Relaxed structures from a DFT study of these cases, among others:
- the reaction AlI2* + F* + HI(g) → AlI3* + HF(g) at a top Al atom (originally bonded to 3 F and 3 O) on fluorinated α-Al2O3(0001), with 10.2 F per nm²
- the reaction AlI3* → Al vacancy + AlI3(g) at a top Al atom (originally bonded to 3 F and 3 O) on fluorinated α-Al2O3(0001), with 10.2 F per nm²
- the reaction Al* + 3 F* → Al vacancy + AlF3(g) at a top Al atom (originally bonded to 3 F and 3 O) on fluorinated α-Al2O3(0001), with 10.2 F per nm²
- the reaction Al* + 3 F* + 3 HI(g) → Al vacancy + AlI3(g) + 3 HF(g) at a top Al atom (originally bonded to 3 F and 3 O) on fluorinated α-Al2O3(0001), with 10.2 F per nm²
- gaseous AlI3
- the reaction AlI2* + F* + SiI4(g) → AlI3* + SiFI3(g) at a top Al atom (originally bonded to 3 F and 3 O) on fluorinated α-Al2O3(0001), with 10.2 F per nm²
- the reaction Al* + 3 F* + 3 SiI4(g) → Al vacancy + AlI3(g) + 3 SiFI3(g) at a top Al atom (originally bonded to 3 F and 3 O) on fluorinated α-Al2O3(0001), with 10.2 F per nm²
- a top Al atom (originally bonded to 3 F and 3 O) carrying 2 I (the surface has 2 F fewer) on fluorinated α-Al2O3(0001), with 10.2 F per nm²

They can include metastable forms and reference structures, such as a clean host or a free molecule. Learned potentials proposed many of the starting structures, and made any amorphous part.

A slab (Al56F25I3O70), relaxed in r2SCAN+rVV10 with the first 42 atoms held:
154
Lattice="12.5758 0 0 -6.2879 10.891 0 0 0 30" pbc="T T F"
F 8.126 1.446 6.001
F 3.639 3.002 6.001
F -0.848 4.56 6
F 7.23 6.113 6.001
F 2.74 7.672 6
F -1.755 9.225 6
F 6.331 10.783 6
Al 0.031 0.167 7.603
Al 8.114 1.724 7.604
Al 3.624 3.28 7.603
Al -0.867 4.836 7.604
Al 7.217 6.391 7.604
Al 2.726 7.947 7.604
Al -1.766 9.503 7.603
F 8.436 0.029 8.319
F 3.944 1.584 8.319
F -0.547 3.14 8.318
F 7.538 4.697 8.318
F 3.046 6.253 8.318
F -1.445 7.808 8.318
F 6.639 9.364 8.318
O 11.106 0.622 8.385
O 1.325 1.072 8.357
O 6.614 2.178 8.385
O 9.409 2.628 8.357
O 2.123 3.734 8.385
O 4.918 4.184 8.357
O -2.368 5.29 8.385
O 0.427 5.74 8.357
O 5.716 6.846 8.385
O -4.065 7.295 8.357
O 1.225 8.402 8.385
O 4.02 8.852 8.357
O -3.267 9.957 8.384
O -0.472 10.407 8.357
Al 5.508 1.033 9.221
Al 1.017 2.589 9.221
Al 9.102 4.145 9.221
Al 4.61 5.701 9.221
Al 0.118 7.257 9.221
Al -4.372 8.813 9.221
Al 3.712 10.369 9.221
Al 2.661 0.471 9.548
Al 10.75 2.025 9.535
Al 6.248 3.579 9.549
Al 1.764 5.136 9.545
Al -2.727 6.693 9.542
Al 5.359 8.249 9.537
Al 0.866 9.806 9.541
O 4.286 0.115 10.487
O 6.808 0.526 10.494
O 9.613 0.901 10.452
O -0.199 1.662 10.46
O 2.329 2.075 10.499
O 5.109 2.455 10.485
O 7.878 3.22 10.464
O 10.404 3.634 10.48
O 0.626 4.007 10.461
O 3.392 4.775 10.475
O 5.912 5.19 10.487
O 8.712 5.567 10.456
O -1.109 6.34 10.473
O 1.418 6.751 10.483
O 4.22 7.122 10.455
O 6.989 7.892 10.457
O -3.058 8.308 10.504
O -0.277 8.678 10.472
O 2.488 9.446 10.458
O 5.02 9.859 10.479
O -4.757 10.231 10.466
Al 0.02 0.006 11.293
Al 8.108 1.566 11.287
Al 3.599 3.126 11.33
Al -0.886 4.671 11.283
Al 7.202 6.238 11.282
Al 2.714 7.789 11.287
Al -1.775 9.354 11.299
Al 0.879 2.566 11.826
Al 8.968 4.139 11.809
Al 4.472 5.704 11.821
Al -0.025 7.244 11.831
Al -4.509 8.81 11.826
Al 3.595 10.361 11.798
Al 5.366 1.038 11.854
O 8.375 0.16 12.607
O 11.149 0.51 12.606
O 1.097 0.913 12.644
O 6.644 2.08 12.645
O 9.169 2.483 12.639
O -0.648 3.226 12.636
O 2.166 3.617 12.616
O 7.465 4.824 12.621
O -2.328 5.171 12.614
O 0.186 5.577 12.623
O 2.944 6.379 12.616
O 5.763 6.751 12.602
O 8.294 7.155 12.641
O 1.253 8.297 12.621
O 3.777 8.713 12.622
O 6.553 9.466 12.641
O -3.228 9.867 12.649
O 3.891 1.702 12.75
O 4.692 4.038 12.674
O -1.495 7.92 12.738
O -0.699 10.236 12.657
Al 6.343 3.728 13.536
Al 1.801 5.251 13.518
Al 0.99 9.925 13.468
Al 2.74 0.573 13.65
Al 10.782 2.094 13.567
Al -2.65 6.758 13.621
Al 5.391 8.347 13.568
Al 7.928 1.56 13.907
Al -1.051 4.612 13.866
Al 7.075 6.265 13.866
Al 2.534 7.766 13.902
Al -1.993 9.335 13.897
Al 6.162 10.888 13.876
Al 3.416 3.134 13.969
O 6.855 0.337 14.657
O 2.255 1.965 14.703
O 7.631 3.092 14.74
O 10.409 3.49 14.723
O 3.102 4.725 14.694
O 5.96 5.131 14.684
O 1.408 6.633 14.701
F 4.128 7.25 14.742
O -3.071 8.171 14.722
O 2.246 9.297 14.735
O 5.038 9.754 14.692
F 9.491 0.984 14.816
O -0.48 1.495 14.756
F 0.509 4.066 14.775
F 8.624 5.673 14.779
O -1.343 6.096 14.771
O 6.741 7.757 14.756
F -4.842 10.341 14.811
O -2.152 10.797 14.867
Al 0.787 2.403 15.544
Al 8.927 3.975 15.521
Al 4.448 5.532 15.49
Al -4.551 8.644 15.531
Al 3.551 10.178 15.52
Al 0.032 6.526 15.795
Al 5.616 0.354 15.909
I 4.718 2.759 16.403
F 0.279 5.448 17.014
I -0.697 8.63 16.985
F 8.897 4.331 17.109
F 4.408 6.017 17.051
F -4.519 8.917 17.136
F 3.761 10.267 17.131
F 0.843 2.497 17.164
I 7.162 0.785 17.989

A slab (Al56F25I3O70), relaxed in r2SCAN+rVV10 with the first 42 atoms held:
154
Lattice="12.5758 0 0 -6.2879 10.891 0 0 0 30" pbc="T T F"
F 8.126 1.446 6.001
F 3.639 3.002 6.001
F -0.848 4.56 6
F 7.23 6.113 6.001
F 2.74 7.672 6
F -1.755 9.225 6
F 6.331 10.783 6
Al 0.031 0.167 7.603
Al 8.114 1.724 7.604
Al 3.624 3.28 7.603
Al -0.867 4.836 7.604
Al 7.217 6.391 7.604
Al 2.726 7.947 7.604
Al -1.766 9.503 7.603
F 8.436 0.029 8.319
F 3.944 1.584 8.319
F -0.547 3.14 8.318
F 7.538 4.697 8.318
F 3.046 6.253 8.318
F -1.445 7.808 8.318
F 6.639 9.364 8.318
O 11.106 0.622 8.385
O 1.325 1.072 8.357
O 6.614 2.178 8.385
O 9.409 2.628 8.357
O 2.123 3.734 8.385
O 4.918 4.184 8.357
O -2.368 5.29 8.385
O 0.427 5.74 8.357
O 5.716 6.846 8.385
O -4.065 7.295 8.357
O 1.225 8.402 8.385
O 4.02 8.852 8.357
O -3.267 9.957 8.384
O -0.472 10.407 8.357
Al 5.508 1.033 9.221
Al 1.017 2.589 9.221
Al 9.102 4.145 9.221
Al 4.61 5.701 9.221
Al 0.118 7.257 9.221
Al -4.372 8.813 9.221
Al 3.712 10.369 9.221
Al 2.66 0.47 9.546
Al 10.745 2.022 9.541
Al 6.25 3.578 9.549
Al 1.767 5.137 9.541
Al -2.727 6.693 9.539
Al 5.36 8.251 9.535
Al 0.865 9.807 9.546
O 4.289 0.112 10.487
O 6.806 0.527 10.509
O 9.604 0.896 10.467
O -0.201 1.659 10.461
O 2.33 2.073 10.495
O 5.114 2.453 10.485
O 7.873 3.218 10.471
O 10.405 3.634 10.475
O 0.629 4.005 10.456
O 3.394 4.778 10.467
O 5.915 5.193 10.482
O 8.714 5.566 10.455
O -1.105 6.341 10.469
O 1.42 6.755 10.483
O 4.223 7.126 10.45
O 6.991 7.892 10.456
O -3.058 8.305 10.494
O -0.275 8.681 10.475
O 2.483 9.448 10.467
O 5.015 9.859 10.479
O -4.762 10.232 10.464
Al 0.011 0.004 11.294
Al 8.102 1.573 11.319
Al 3.604 3.128 11.318
Al -0.884 4.67 11.273
Al 7.207 6.234 11.277
Al 2.72 7.788 11.283
Al -1.779 9.349 11.287
Al 0.884 2.566 11.819
Al 8.967 4.136 11.816
Al 4.488 5.707 11.813
Al -0.017 7.243 11.831
Al -4.518 8.809 11.818
Al 3.571 10.366 11.813
Al 5.369 1.036 11.858
O 11.139 0.505 12.618
O 1.096 0.917 12.647
O 9.174 2.482 12.634
O -0.642 3.223 12.624
O 2.181 3.611 12.604
O 7.466 4.828 12.625
O -2.319 5.17 12.612
O 0.199 5.571 12.612
O 2.96 6.379 12.603
O 5.772 6.768 12.589
O 8.309 7.161 12.638
O 1.244 8.298 12.638
O 3.778 8.717 12.626
O 6.546 9.475 12.643
O -3.238 9.859 12.626
O 8.342 0.158 12.66
O 3.889 1.694 12.732
O 6.634 2.068 12.685
O 4.703 4.046 12.657
O -1.497 7.915 12.723
O -0.704 10.239 12.693
Al 1.832 5.231 13.5
Al 0.963 9.918 13.543
Al 2.722 0.576 13.631
Al 10.78 2.101 13.561
Al 6.336 3.739 13.577
Al -2.631 6.749 13.624
Al 5.394 8.354 13.57
Al -1.022 4.612 13.847
Al 7.097 6.293 13.848
Al 12.446 0 13.885
Al 3.46 3.128 13.944
Al 2.536 7.761 13.887
Al -2.009 9.32 13.861
Al 7.881 1.541 13.966
O 2.3 1.976 14.713
O 7.694 3.118 14.73
O 10.448 3.498 14.72
F 0.542 4.057 14.746
O 3.136 4.707 14.687
O 5.982 5.195 14.673
O 1.458 6.588 14.681
F 4.139 7.265 14.735
O 6.763 7.784 14.741
O -3.036 8.16 14.741
O 2.259 9.288 14.73
O 5.038 9.76 14.726
O 6.809 0.325 14.819
F 9.48 0.998 14.821
O -0.466 1.503 14.754
F 8.653 5.691 14.776
O -1.313 6.092 14.765
F -4.852 10.345 14.812
O -2.244 10.761 14.834
Al 0.816 2.401 15.539
Al 8.978 4.007 15.504
Al 4.458 5.563 15.47
Al -4.526 8.652 15.532
Al 3.538 10.194 15.509
Al 0.094 6.453 15.775
Al 5.37 0.262 15.969
I 5.013 2.819 16.178
I -0.238 8.626 16.927
F 0.274 5.345 16.981
F 4.41 6.014 17.04
F 8.898 4.293 17.105
F -4.53 8.889 17.141
F 3.467 10.429 17.12
F 0.857 2.475 17.161
I 4.691 0.383 18.508

A slab (Al56F25I3O70), relaxed in r2SCAN+rVV10 with the first 42 atoms held:
154
Lattice="12.5758 0 0 -6.2879 10.891 0 0 0 30" pbc="T T F"
F 8.126 1.446 6.001
F 3.639 3.002 6.001
F -0.848 4.56 6
F 7.23 6.113 6.001
F 2.74 7.672 6
F -1.755 9.225 6
F 6.331 10.783 6
Al 0.031 0.167 7.603
Al 8.114 1.724 7.604
Al 3.624 3.28 7.603
Al -0.867 4.836 7.604
Al 7.217 6.391 7.604
Al 2.726 7.947 7.604
Al -1.766 9.503 7.603
F 8.436 0.029 8.319
F 3.944 1.584 8.319
F -0.547 3.14 8.318
F 7.538 4.697 8.318
F 3.046 6.253 8.318
F -1.445 7.808 8.318
F 6.639 9.364 8.318
O 11.106 0.622 8.385
O 1.325 1.072 8.357
O 6.614 2.178 8.385
O 9.409 2.628 8.357
O 2.123 3.734 8.385
O 4.918 4.184 8.357
O -2.368 5.29 8.385
O 0.427 5.74 8.357
O 5.716 6.846 8.385
O -4.065 7.295 8.357
O 1.225 8.402 8.385
O 4.02 8.852 8.357
O -3.267 9.957 8.384
O -0.472 10.407 8.357
Al 5.508 1.033 9.221
Al 1.017 2.589 9.221
Al 9.102 4.145 9.221
Al 4.61 5.701 9.221
Al 0.118 7.257 9.221
Al -4.372 8.813 9.221
Al 3.712 10.369 9.221
Al 2.657 0.464 9.546
Al 10.751 2.028 9.539
Al 6.258 3.578 9.544
Al 1.753 5.137 9.546
Al -2.716 6.695 9.542
Al 5.359 8.252 9.541
Al 0.861 9.805 9.548
O 9.614 0.898 10.447
O 7.876 3.235 10.447
O 4.292 0.116 10.477
O 6.803 0.538 10.484
O -0.2 1.663 10.458
O 2.318 2.07 10.475
O 5.11 2.484 10.487
O 10.412 3.64 10.477
O 0.626 4.008 10.465
O 3.396 4.77 10.471
O 5.912 5.217 10.506
O 8.731 5.564 10.457
O -1.097 6.34 10.477
O 1.443 6.746 10.506
O 4.212 7.123 10.478
O 6.961 7.863 10.488
O -3.064 8.3 10.493
O -0.274 8.678 10.483
O 2.487 9.443 10.462
O 5.016 9.849 10.479
O -4.772 10.219 10.464
Al 0.004 0.006 11.3
Al 8.11 1.581 11.27
Al 3.567 3.104 11.306
Al -0.887 4.674 11.314
Al 7.264 6.208 11.302
Al 2.7 7.819 11.322
Al -1.788 9.347 11.313
Al 4.479 5.708 11.712
Al 5.389 1.047 11.834
Al 0.86 2.572 11.822
Al 8.986 4.14 11.834
Al -4.525 8.805 11.832
Al 3.589 10.363 11.818
Al -0.036 7.239 11.859
O 8.342 0.147 12.571
O 11.18 0.499 12.584
O 1.106 0.917 12.631
O 3.867 1.724 12.638
O 6.677 2.095 12.622
O 9.188 2.491 12.598
O -0.645 3.232 12.648
O 2.173 3.6 12.608
O 7.47 4.81 12.638
O -2.312 5.176 12.63
O 0.203 5.576 12.638
O 8.245 7.163 12.627
O 1.264 8.278 12.647
O -3.223 9.856 12.615
O -1.506 7.922 12.747
O 3.773 8.705 12.65
O 6.539 9.458 12.662
O -0.689 10.249 12.671
O 4.705 4.164 12.763
O 3.024 6.303 12.751
O 5.608 6.671 12.823
Al 0.982 9.952 13.528
Al 2.705 0.576 13.565
Al 10.797 2.074 13.579
Al 1.762 5.188 13.597
Al 5.394 8.384 13.647
Al 6.438 3.658 13.671
Al -2.657 6.758 13.705
Al 8.006 1.544 13.853
Al 3.461 3.074 13.929
Al -1.085 4.611 13.916
Al -1.966 9.359 13.914
Al 6.152 10.883 13.902
Al 7.17 6.238 13.957
Al 2.497 7.799 13.969
Al 4.491 5.589 14.302
F 9.588 0.987 14.547
O 4.057 0.018 14.724
O 6.852 0.433 14.682
O -0.405 1.509 14.739
O 2.347 1.96 14.735
F 5.078 2.567 14.726
F 8.701 5.816 14.72
O 1.443 6.6 14.746
O -3.061 8.236 14.739
O 2.249 9.36 14.735
O 7.737 3.004 14.814
O 10.459 3.445 14.77
F 0.554 4.076 14.774
O 3.136 4.609 14.75
O 6.064 5.067 14.779
O -1.297 6.122 14.793
F 4.107 7.261 14.837
O 6.752 7.768 14.779
O 5.031 9.786 14.763
F -4.844 10.35 14.797
Al 5.379 0.852 15.548
Al 0.854 2.398 15.543
Al -4.546 8.665 15.554
Al 0.049 6.575 15.835
Al 3.566 10.017 15.778
Al 9.093 3.4 15.893
I -0.465 8.891 16.711
F 8.913 4.556 17.042
F 3.672 8.911 17.008
F 0.244 5.527 17.086
F 0.84 2.529 17.162
F -4.545 8.987 17.15
I 9.515 1.223 17.471
I 5.183 1.671 17.859

A slab (Al56F25I3O70), relaxed in r2SCAN+rVV10 with the first 42 atoms held:
154
Lattice="12.5758 0 0 -6.2879 10.891 0 0 0 30" pbc="T T F"
F 8.126 1.446 6.001
F 3.639 3.002 6.001
F -0.848 4.56 6
F 7.23 6.113 6.001
F 2.74 7.672 6
F -1.755 9.225 6
F 6.331 10.783 6
Al 0.031 0.167 7.603
Al 8.114 1.724 7.604
Al 3.624 3.28 7.603
Al -0.867 4.836 7.604
Al 7.217 6.391 7.604
Al 2.726 7.947 7.604
Al -1.766 9.503 7.603
F 8.436 0.029 8.319
F 3.944 1.584 8.319
F -0.547 3.14 8.318
F 7.538 4.697 8.318
F 3.046 6.253 8.318
F -1.445 7.808 8.318
F 6.639 9.364 8.318
O 11.106 0.622 8.385
O 1.325 1.072 8.357
O 6.614 2.178 8.385
O 9.409 2.628 8.357
O 2.123 3.734 8.385
O 4.918 4.184 8.357
O -2.368 5.29 8.385
O 0.427 5.74 8.357
O 5.716 6.846 8.385
O -4.065 7.295 8.357
O 1.225 8.402 8.385
O 4.02 8.852 8.357
O -3.267 9.957 8.384
O -0.472 10.407 8.357
Al 5.508 1.033 9.221
Al 1.017 2.589 9.221
Al 9.102 4.145 9.221
Al 4.61 5.701 9.221
Al 0.118 7.257 9.221
Al -4.372 8.813 9.221
Al 3.712 10.369 9.221
Al 2.672 0.474 9.543
Al 10.746 2.026 9.541
Al 1.765 5.134 9.546
Al -2.728 6.696 9.537
Al 5.362 8.25 9.533
Al 0.865 9.808 9.542
Al 6.252 3.579 9.551
O 6.99 7.895 10.443
O 4.303 0.114 10.471
O 6.817 0.52 10.499
O 9.611 0.906 10.479
O -0.205 1.674 10.47
O 2.323 2.086 10.489
O 5.125 2.453 10.486
O 7.882 3.217 10.474
O 10.409 3.636 10.495
O 0.617 4.011 10.486
O 3.384 4.775 10.463
O 5.916 5.198 10.47
O 8.718 5.565 10.467
O -1.106 6.33 10.475
O 1.418 6.745 10.49
O 4.219 7.124 10.454
O -3.056 8.306 10.474
O -0.268 8.681 10.473
O 2.492 9.446 10.463
O 5.015 9.866 10.478
O -4.748 10.249 10.461
Al 0.026 0.011 11.293
Al 8.084 1.561 11.318
Al 3.607 3.116 11.318
Al -0.9 4.683 11.307
Al 7.197 6.242 11.28
Al 2.714 7.786 11.281
Al -1.783 9.352 11.29
Al 0.89 2.599 11.819
Al 8.933 4.166 11.822
Al 4.484 5.69 11.803
Al -0.011 7.24 11.82
Al -4.475 8.819 11.807
Al 3.599 10.355 11.801
Al 5.374 1.046 11.871
O 11.193 0.501 12.612
O 2.174 3.613 12.647
O 4.696 4.056 12.619
O 7.421 4.812 12.627
O 2.972 6.359 12.637
O 5.762 6.75 12.59
O 8.302 7.165 12.604
O 1.281 8.286 12.618
O 3.792 8.698 12.627
O 6.576 9.483 12.57
O -3.165 9.851 12.598
O 8.403 0.147 12.668
O 1.076 0.99 12.671
O 3.852 1.667 12.686
O 6.704 2.044 12.681
O 9.197 2.521 12.657
O -0.65 3.22 12.729
O -2.32 5.138 12.672
O 0.198 5.571 12.655
O -1.503 7.906 12.657
O -0.662 10.28 12.708
Al 10.751 2.034 13.456
Al 5.463 8.358 13.502
Al 0.968 9.894 13.525
Al 6.296 3.679 13.649
Al 1.854 5.224 13.557
Al -2.676 6.804 13.602
Al 2.653 0.521 13.655
Al 3.575 3.104 13.915
Al -1.027 4.655 13.926
Al 7.074 6.266 13.856
Al 2.593 7.76 13.877
Al -1.882 9.329 13.878
Al 6.288 10.854 13.919
Al 8.056 1.629 13.963
F 8.667 5.713 14.62
O 5.067 9.745 14.607
F 7.012 0.396 14.723
F 5.112 2.752 14.732
O 5.986 5.162 14.745
O 1.464 6.635 14.712
O 6.779 7.791 14.695
O -2.997 8.227 14.726
O -4.778 10.44 14.749
F -2.217 10.822 14.73
O 2.46 2.002 14.797
O 7.713 3.174 14.775
F 0.568 4.1 14.816
O 3.171 4.645 14.752
O -1.311 6.177 14.776
F 4.124 7.239 14.823
F -0.332 8.821 14.826
O 2.251 9.279 14.758
O 9.651 1.081 14.87
O -0.466 1.551 14.92
O 10.472 3.505 15.016
Al -4.536 8.81 15.436
Al 3.582 10.214 15.351
Al 0.981 2.448 15.484
Al 4.467 5.551 15.503
Al -0.025 7.114 15.499
Al 8.841 4.167 15.702
Al 10.704 1.982 16.158
F 8.961 5.293 16.919
F 4.394 5.735 17.129
F 0.037 7.311 17.12
F -4.558 8.858 17.083
I 4.515 10.26 17.697
I 0.259 2.903 17.844
I 8.793 2.448 17.865

A slab (Al56F25I3O70), relaxed in r2SCAN+rVV10 with the first 42 atoms held:
154
Lattice="12.5758 0 0 -6.2879 10.891 0 0 0 30" pbc="T T F"
F 8.126 1.446 6.001
F 3.639 3.002 6.001
F -0.848 4.56 6
F 7.23 6.113 6.001
F 2.74 7.672 6
F -1.755 9.225 6
F 6.331 10.783 6
Al 0.031 0.167 7.603
Al 8.114 1.724 7.604
Al 3.624 3.28 7.603
Al -0.867 4.836 7.604
Al 7.217 6.391 7.604
Al 2.726 7.947 7.604
Al -1.766 9.503 7.603
F 8.436 0.029 8.319
F 3.944 1.584 8.319
F -0.547 3.14 8.318
F 7.538 4.697 8.318
F 3.046 6.253 8.318
F -1.445 7.808 8.318
F 6.639 9.364 8.318
O 11.106 0.622 8.385
O 1.325 1.072 8.357
O 6.614 2.178 8.385
O 9.409 2.628 8.357
O 2.123 3.734 8.385
O 4.918 4.184 8.357
O -2.368 5.29 8.385
O 0.427 5.74 8.357
O 5.716 6.846 8.385
O -4.065 7.295 8.357
O 1.225 8.402 8.385
O 4.02 8.852 8.357
O -3.267 9.957 8.384
O -0.472 10.407 8.357
Al 5.508 1.033 9.221
Al 1.017 2.589 9.221
Al 9.102 4.145 9.221
Al 4.61 5.701 9.221
Al 0.118 7.257 9.221
Al -4.372 8.813 9.221
Al 3.712 10.369 9.221
Al 10.76 2.028 9.542
Al 6.249 3.584 9.543
Al 1.765 5.134 9.538
Al -2.729 6.691 9.54
Al 5.365 8.257 9.539
Al 0.868 9.808 9.538
Al 2.659 0.471 9.553
O 4.306 0.108 10.477
O 6.813 0.533 10.495
O 9.615 0.906 10.469
O -0.203 1.673 10.459
O 2.329 2.085 10.475
O 5.127 2.456 10.492
O 7.871 3.231 10.462
O 10.403 3.644 10.482
O 0.629 4.013 10.469
O 3.388 4.785 10.455
O 5.924 5.198 10.486
O 8.707 5.567 10.478
O -1.097 6.328 10.467
O 1.426 6.748 10.479
O 4.227 7.129 10.465
O 6.989 7.887 10.463
O -3.063 8.292 10.48
O -0.268 8.69 10.474
O 2.495 9.449 10.469
O 5.016 9.865 10.483
O -4.757 10.231 10.47
Al 0.016 0.018 11.332
Al 8.104 1.583 11.253
Al 3.587 3.121 11.31
Al -0.882 4.659 11.3
Al 7.194 6.249 11.299
Al 2.718 7.787 11.282
Al -1.798 9.341 11.281
Al 0.874 2.586 11.833
Al 8.976 4.171 11.819
Al 4.475 5.71 11.801
Al -0.008 7.222 11.796
Al -4.496 8.818 11.831
Al 3.622 10.374 11.816
Al 5.364 1.053 11.864
O 8.329 0.14 12.62
O 11.194 0.493 12.628
O 1.106 0.952 12.616
O 9.187 2.542 12.625
O 2.178 3.616 12.635
O 4.675 4.066 12.594
O -2.307 5.199 12.632
O 0.222 5.59 12.648
O 2.976 6.363 12.646
O 5.776 6.721 12.627
O -1.481 7.929 12.644
O 1.293 8.255 12.587
O 6.554 9.455 12.62
O -3.156 9.839 12.597
O 3.852 1.668 12.681
O 6.699 2.071 12.715
O -0.637 3.244 12.669
O 7.467 4.76 12.713
O 8.305 7.136 12.65
O 3.804 8.71 12.66
O -0.644 10.312 12.739
Al 0.969 9.816 13.429
Al 6.196 3.69 13.54
Al 1.852 5.218 13.584
Al -2.632 6.813 13.576
Al 5.458 8.354 13.589
Al 2.622 0.526 13.66
Al 10.82 2.063 13.685
Al 8.15 1.611 13.808
Al 3.514 3.078 13.922
Al -0.98 4.674 13.879
Al 7.092 6.231 13.905
Al 2.616 7.77 13.885
Al -1.888 9.34 13.879
Al 6.27 10.872 13.971
O 9.594 1.083 14.685
F 5.122 2.721 14.673
O 3.195 4.64 14.749
O 1.487 6.66 14.728
O 6.783 7.748 14.748
O -2.981 8.208 14.723
O 2.227 9.334 14.698
O -4.765 10.395 14.737
F -2.215 10.826 14.736
O -0.373 1.535 14.789
O 2.42 1.992 14.78
O 10.49 3.582 14.762
F 0.586 4.13 14.815
O 6.004 5.08 14.752
F 8.65 5.64 14.845
O -1.291 6.2 14.759
F 4.148 7.227 14.821
F -0.313 8.85 14.797
O 5.056 9.743 14.773
F 6.965 0.58 14.935
O 7.733 2.902 15.119
Al 3.525 10.372 15.301
Al -4.52 8.795 15.442
Al 0.92 2.409 15.543
Al 4.487 5.523 15.516
Al -0.012 7.131 15.494
Al 9.066 4.036 15.61
Al 7.116 1.723 16.384
F 4.468 5.794 17.128
F 0 7.416 17.103
F -4.501 8.766 17.089
F 0.869 2.692 17.155
I 8.87 0.144 17.689
I 5.191 2 17.857
I 8.911 4.323 18.041

A slab (Al56F25I3O70), relaxed in r2SCAN+rVV10 with the first 42 atoms held:
154
Lattice="12.5758 0 0 -6.2879 10.891 0 0 0 30" pbc="T T F"
F 8.126 1.446 6.001
F 3.639 3.002 6.001
F -0.848 4.56 6
F 7.23 6.113 6.001
F 2.74 7.672 6
F -1.755 9.225 6
F 6.331 10.783 6
Al 0.031 0.167 7.603
Al 8.114 1.724 7.604
Al 3.624 3.28 7.603
Al -0.867 4.836 7.604
Al 7.217 6.391 7.604
Al 2.726 7.947 7.604
Al -1.766 9.503 7.603
F 8.436 0.029 8.319
F 3.944 1.584 8.319
F -0.547 3.14 8.318
F 7.538 4.697 8.318
F 3.046 6.253 8.318
F -1.445 7.808 8.318
F 6.639 9.364 8.318
O 11.106 0.622 8.385
O 1.325 1.072 8.357
O 6.614 2.178 8.385
O 9.409 2.628 8.357
O 2.123 3.734 8.385
O 4.918 4.184 8.357
O -2.368 5.29 8.385
O 0.427 5.74 8.357
O 5.716 6.846 8.385
O -4.065 7.295 8.357
O 1.225 8.402 8.385
O 4.02 8.852 8.357
O -3.267 9.957 8.384
O -0.472 10.407 8.357
Al 5.508 1.033 9.221
Al 1.017 2.589 9.221
Al 9.102 4.145 9.221
Al 4.61 5.701 9.221
Al 0.118 7.257 9.221
Al -4.372 8.813 9.221
Al 3.712 10.369 9.221
Al 10.757 2.025 9.542
Al 6.25 3.579 9.545
Al 1.765 5.135 9.537
Al -2.727 6.692 9.541
Al 5.363 8.258 9.537
Al 0.868 9.81 9.54
Al 2.659 0.47 9.551
O 4.301 0.112 10.47
O 6.811 0.535 10.497
O 9.617 0.91 10.471
O -0.203 1.672 10.46
O 2.326 2.084 10.476
O 5.125 2.457 10.492
O 7.874 3.224 10.473
O 10.4 3.641 10.489
O 0.628 4.014 10.468
O 3.384 4.785 10.453
O 5.925 5.196 10.485
O 8.707 5.564 10.478
O -1.098 6.328 10.468
O 1.425 6.752 10.483
O 4.225 7.129 10.465
O 6.989 7.886 10.462
O -3.062 8.294 10.483
O -0.267 8.686 10.469
O 2.498 9.448 10.462
O 5.018 9.863 10.482
O -4.758 10.23 10.469
Al 0.016 0.016 11.33
Al 8.104 1.57 11.282
Al 3.584 3.118 11.306
Al -0.882 4.662 11.293
Al 7.195 6.248 11.288
Al 2.714 7.797 11.285
Al -1.789 9.349 11.283
Al 0.871 2.582 11.832
Al 8.972 4.153 11.821
Al 4.466 5.715 11.792
Al 0.002 7.238 11.8
Al -4.494 8.817 11.827
Al 3.619 10.372 11.814
Al 5.362 1.045 11.864
O 8.351 0.133 12.602
O 11.197 0.487 12.629
O 1.106 0.948 12.62
O 2.173 3.612 12.637
O 4.662 4.072 12.583
O -2.316 5.19 12.641
O 0.219 5.591 12.645
O 2.971 6.364 12.643
O 5.773 6.715 12.623
O 8.302 7.127 12.648
O -1.482 7.921 12.64
O 1.289 8.279 12.606
O 6.558 9.451 12.621
O -3.166 9.836 12.598
O 3.848 1.668 12.68
O 6.696 2.074 12.715
O 9.172 2.542 12.673
O -0.642 3.241 12.668
O 7.47 4.75 12.725
O 3.81 8.706 12.658
O -0.665 10.289 12.703
Al 6.17 3.683 13.511
Al 0.961 9.87 13.5
Al 1.854 5.216 13.578
Al -2.625 6.816 13.555
Al 5.455 8.353 13.582
Al 2.624 0.519 13.661
Al 10.809 2.048 13.679
Al 8.11 1.557 13.865
Al 3.508 3.071 13.922
Al -0.968 4.673 13.867
Al 7.08 6.228 13.889
Al 2.608 7.768 13.88
Al -1.885 9.338 13.87
Al 6.274 10.869 13.97
F 6.99 0.401 14.714
O 9.604 1.073 14.703
F 5.115 2.732 14.664
O 3.193 4.636 14.747
O 6.014 5.065 14.749
O 1.484 6.648 14.727
O 6.779 7.737 14.743
O -2.98 8.2 14.712
O 2.26 9.297 14.728
O -4.765 10.389 14.749
F -2.217 10.819 14.732
O -0.374 1.531 14.787
O 2.418 1.985 14.788
O -2.052 3.579 14.782
F 0.588 4.129 14.806
O -1.302 6.189 14.759
F 4.153 7.21 14.818
F -0.323 8.831 14.807
O 5.069 9.736 14.777
F 8.638 5.645 14.88
O 7.757 2.859 15.204
Al 3.534 10.358 15.293
Al -4.518 8.78 15.429
Al 0.914 2.414 15.534
Al 9.07 4.046 15.516
Al 4.491 5.515 15.502
Al -0.016 7.123 15.485
Al 7.364 2.119 16.822
F 0.837 2.737 17.14
F 4.51 5.754 17.122
F -0.026 7.358 17.105
F -4.484 8.681 17.078
I 8.891 0.108 17.725
I 5.152 1.912 17.833
I 8.733 4.181 18.025
